Relaxed surfaces of Mg6S7Cd2Se (P3m1)

Miller indices refer to the conventional cell with roughly a = 4.1 Å, c = 26.6 Å. A slab's termination, or an adsorbate's site, needn't be the most stable one. Unless it was free, the lattice is the bulk crystal's, which may come from another functional.

A (10-10) slab (6 Cd, 18 Mg, 21 S and 3 Se atoms), relaxed in r2SCAN with the first 16 atoms held:
48
Lattice="4.0834 0 0 0 26.3195 0 0 0 22.6314" pbc="T T F"
Mg 2.042 0.002 10.726
S 2.042 2.457 10.726
Mg 2.042 6.385 10.726
S 2.042 8.839 10.726
Mg 2.042 12.767 10.726
S 2.042 15.221 10.726
Cd 2.042 19.307 10.726
Se 2.042 21.963 10.726
Mg 0 3.194 11.905
S 0 5.648 11.905
Mg 0 9.576 11.905
S 0 12.03 11.905
Mg 0 15.953 11.905
S 0 18.412 11.905
Cd 0 23.049 11.905
S 0 25.594 11.905
Se 0 22.166 6.693
S 0 2.472 7.198
S 0 8.933 7.184
S 0 15.385 7.209
Cd 0 19.794 7.574
Mg 0 0.206 7.692
Mg 0 6.669 7.663
Mg 0 13.12 7.688
Cd 2.042 22.831 8.193
Mg 2.042 3.131 8.311
Mg 2.042 9.561 8.316
Mg 2.042 16.028 8.325
S 2.042 18.544 8.288
S 2.042 5.622 8.383
S 2.042 12.049 8.378
S 2.042 25.466 8.413
S 0 2.459 14.249
Mg 0 6.368 14.312
S 0 8.854 14.253
Mg 0 12.771 14.307
S 0 15.266 14.259
Mg 0 26.293 14.313
Cd 0 19.219 14.386
Se 0 21.963 14.371
Mg 2.042 3.496 14.979
Mg 2.042 9.896 14.972
Mg 2.042 16.306 14.993
Cd 2.042 23.366 15.072
S 2.042 5.759 15.457
S 2.042 12.161 15.451
S 2.042 25.734 15.485
S 2.042 18.539 15.658

A (11-20) slab (12 Cd, 36 Mg, 42 S and 6 Se atoms), relaxed in r2SCAN:
96
Lattice="7.0726 0 0 0 26.3195 0 0 0 24.5885" pbc="T T F"
Se 6.863 21.988 6.601
S 2.484 18.447 6.916
S 2.418 25.556 7.139
S 6.998 2.45 7.193
S 2.435 5.635 7.208
S 7.006 8.84 7.209
S 2.437 12.047 7.199
S 6.998 15.243 7.169
Cd 0.389 19.618 7.44
Cd 1.928 23.169 7.374
Mg 0.305 0.176 7.641
Mg 0.311 12.973 7.649
Mg 2.033 16.217 7.595
Mg 2.058 3.357 7.665
Mg 0.306 6.559 7.665
Mg 2.061 9.769 7.662
Cd 5.891 22.857 8.883
Cd 3.567 19.228 9.034
Se 3.45 21.912 9.073
Mg 5.872 3.117 9.219
Mg 3.553 6.334 9.228
Mg 5.882 9.554 9.221
Mg 3.557 12.793 9.2
Mg 5.886 15.999 9.166
S 5.985 18.475 9.151
S 5.914 25.423 9.242
Mg 3.561 26.179 9.184
S 3.529 2.336 9.3
S 5.901 5.583 9.322
S 3.535 8.8 9.323
S 5.9 12.023 9.315
S 3.523 15.269 9.271
Se 6.998 21.946 11.128
S 0.001 2.311 11.246
S 7.071 15.266 11.243
S 2.418 18.453 11.203
S 2.369 25.453 11.244
Mg 2.35 3.076 11.339
S 2.348 5.545 11.259
Mg 0.011 6.333 11.348
S 0.019 8.798 11.263
Mg 2.359 9.58 11.341
S 2.353 12.044 11.253
Mg 0.004 12.803 11.333
Mg 2.359 15.996 11.323
Cd 0.021 19.292 11.296
Cd 2.375 22.894 11.278
Mg 0.001 26.158 11.308
Mg 5.887 3.076 13.25
Mg 3.547 6.333 13.241
Mg 5.895 9.58 13.248
S 3.537 2.311 13.342
S 5.884 5.545 13.329
S 3.555 8.798 13.325
S 5.889 12.044 13.335
Mg 3.54 12.803 13.255
S 3.534 15.266 13.346
Mg 5.896 15.996 13.266
Cd 3.557 19.292 13.293
Cd 5.911 22.894 13.311
S 5.906 25.453 13.345
Mg 3.537 26.158 13.28
S 5.954 18.453 13.385
Se 3.462 21.946 13.46
S 7.065 2.336 15.289
S 2.365 5.583 15.267
S 7.071 8.8 15.266
S 2.364 12.023 15.274
S 7.059 15.269 15.317
S 2.378 25.423 15.347
Mg 2.335 3.117 15.369
Mg 0.016 6.334 15.361
Mg 2.346 9.554 15.367
Mg 0.021 12.793 15.388
Mg 2.349 15.999 15.423
S 2.449 18.475 15.437
Mg 0.024 26.179 15.404
Se 6.986 21.912 15.515
Cd 0.03 19.228 15.554
Cd 2.355 22.857 15.705
Mg 3.841 0.176 16.947
Mg 5.594 3.357 16.924
Mg 3.843 6.559 16.923
Mg 5.597 9.769 16.927
Mg 3.847 12.973 16.939
Mg 5.569 16.217 16.994
Cd 3.925 19.618 17.148
Cd 5.464 23.169 17.215
S 3.462 2.45 17.396
S 5.972 5.635 17.38
S 3.47 8.84 17.379
S 5.974 12.047 17.39
S 3.462 15.243 17.419
S 5.955 25.556 17.45
S 6.021 18.447 17.673
Se 3.326 21.988 17.988

A (11-21) slab (12 Cd, 36 Mg, 42 S and 6 Se atoms), relaxed in r2SCAN with the first 36 atoms held:
96
Lattice="7.0726 0 0 3.5363 26.3986 0 0 0 26.3966" pbc="T T F"
Se 7.073 21.581 10.98
Cd 9.43 22.664 11.064
S 9.43 25.202 11.261
Mg 7.073 25.927 11.317
S 3.536 1.976 11.507
Mg 5.894 2.711 11.564
S 5.894 5.158 11.754
Mg 3.536 5.892 11.811
S 3.536 8.339 12.001
Mg 5.894 9.073 12.058
S 5.894 11.52 12.248
Mg 3.536 12.255 12.305
S 3.536 14.702 12.494
Mg 5.894 15.431 12.551
S 5.894 17.883 12.741
Cd 3.536 18.776 12.81
Se 3.536 21.423 13.016
Cd 5.894 22.506 13.1
S 5.894 25.044 13.297
Mg 3.536 25.769 13.353
S 7.073 1.818 13.543
Mg 2.358 2.553 13.6
S 2.358 5 13.79
Mg 7.073 5.734 13.847
S 7.073 8.181 14.036
Mg 2.358 8.915 14.093
S 2.358 11.363 14.283
Mg 7.073 12.097 14.34
S 7.073 14.544 14.53
Mg 2.358 15.273 14.587
S 9.43 17.725 14.777
Cd 7.073 18.618 14.846
Se 7.073 21.266 15.051
Cd 9.43 22.348 15.135
S 9.43 24.886 15.332
Mg 7.073 25.611 15.389
S 5.985 0.062 7.091
S 3.255 2.478 7.392
Mg 3.711 0.193 7.579
Mg 5.692 2.619 7.69
S 5.975 5.118 7.65
S 3.522 8.505 7.897
Mg 3.893 6.131 8.064
S 5.954 11.814 8.177
Mg 5.601 9.477 8.404
S 3.468 15.03 8.433
S 5.966 18.304 8.503
Se 3.28 21.897 8.644
Mg 3.83 12.704 8.679
Mg 5.568 15.986 8.907
Cd 3.874 19.445 9.107
S 5.893 25.322 9.224
Mg 3.515 26.207 9.188
Cd 5.538 22.867 9.306
Mg 2.37 2.948 9.526
S 7.165 2.171 9.675
Mg 7.032 5.888 9.656
S 2.355 5.37 9.785
Mg 2.355 9.08 9.934
S 7.056 8.4 9.995
S 2.359 11.599 10.249
Mg 7.089 12.373 10.224
S 7.062 14.875 10.478
Mg 2.349 15.602 10.478
S 9.468 18.091 10.67
Cd 7.065 18.892 10.665
S 3.539 1.65 15.569
Mg 5.909 2.384 15.647
S 5.897 4.843 15.818
Mg 3.54 5.581 15.884
S 3.545 8.05 16.056
Mg 5.9 8.776 16.135
S 5.888 11.263 16.316
Mg 3.516 11.948 16.398
S 3.499 14.45 16.595
Mg 5.887 15.056 16.636
S 5.857 17.544 16.814
Cd 3.483 18.377 16.917
Mg 3.917 25.701 16.998
Se 3.692 21.088 17.11
Mg 2.06 2.532 17.265
Cd 6.114 22.244 17.362
S 6.03 24.711 17.404
Mg 7.375 5.715 17.511
S 7.029 1.518 17.629
Mg 2.066 8.879 17.77
S 2.434 4.766 17.885
Mg 7.381 12.072 18.037
S 6.997 7.957 18.132
Mg 9.107 15.343 18.301
S 2.436 11.128 18.396
S 7.006 14.336 18.651
Cd 7.143 18.477 18.673
Cd 9.081 21.011 18.903
S 2.368 17.622 19.061
Se 6.743 20.892 19.664

A (01-11) slab (6 Cd, 18 Mg, 21 S and 3 Se atoms), relaxed in r2SCAN with the first 20 atoms held:
48
Lattice="4.0834 0 0 -2.0417 26.556 0 0 0 25.5645" pbc="T T F"
Cd 2.042 19.606 10.695
S 0 25.994 11.026
S 2.042 15.557 11.239
Cd 0 23.471 11.365
Mg 2.042 13.124 11.566
S 0 18.876 11.982
S 2.042 9.231 12.089
Mg 0 16.438 12.31
Mg 2.042 6.799 12.416
S 0 12.551 12.832
S 2.042 2.906 12.939
Mg 0 10.118 13.159
Mg 2.042 0.473 13.266
S 0 6.226 13.682
Se 0 22.709 13.846
Mg 0 3.793 14.009
Cd 0 20.077 14.2
S 2.042 26.465 14.531
S 0 16.028 14.744
Cd 2.042 23.942 14.87
S 0 15.529 7.798
S 2.042 18.939 8.208
S 0 8.972 8.57
Mg 0 13.329 8.583
Cd 0 20.467 8.559
Mg 2.042 16.334 8.776
S 2.042 12.238 9.283
S 0 2.588 9.409
Mg 0 6.8 9.36
Mg 2.042 9.744 9.608
Se 2.042 22.23 9.847
Mg 0 0.441 10.222
S 2.042 5.814 10.164
Mg 2.042 3.361 10.476
Mg 0 13.569 15.138
Mg 2.042 17.184 15.304
S 2.042 19.495 15.521
S 0 9.681 15.575
Mg 0 7.219 15.994
Mg 2.042 10.789 16.181
S 2.042 13.101 16.338
S 0 3.385 16.406
Mg 0 0.921 16.862
Mg 2.042 4.459 17.055
S 2.042 6.779 17.204
Se 2.042 23.212 17.399
Cd 0 24.714 17.831
S 2.042 0.591 18.062
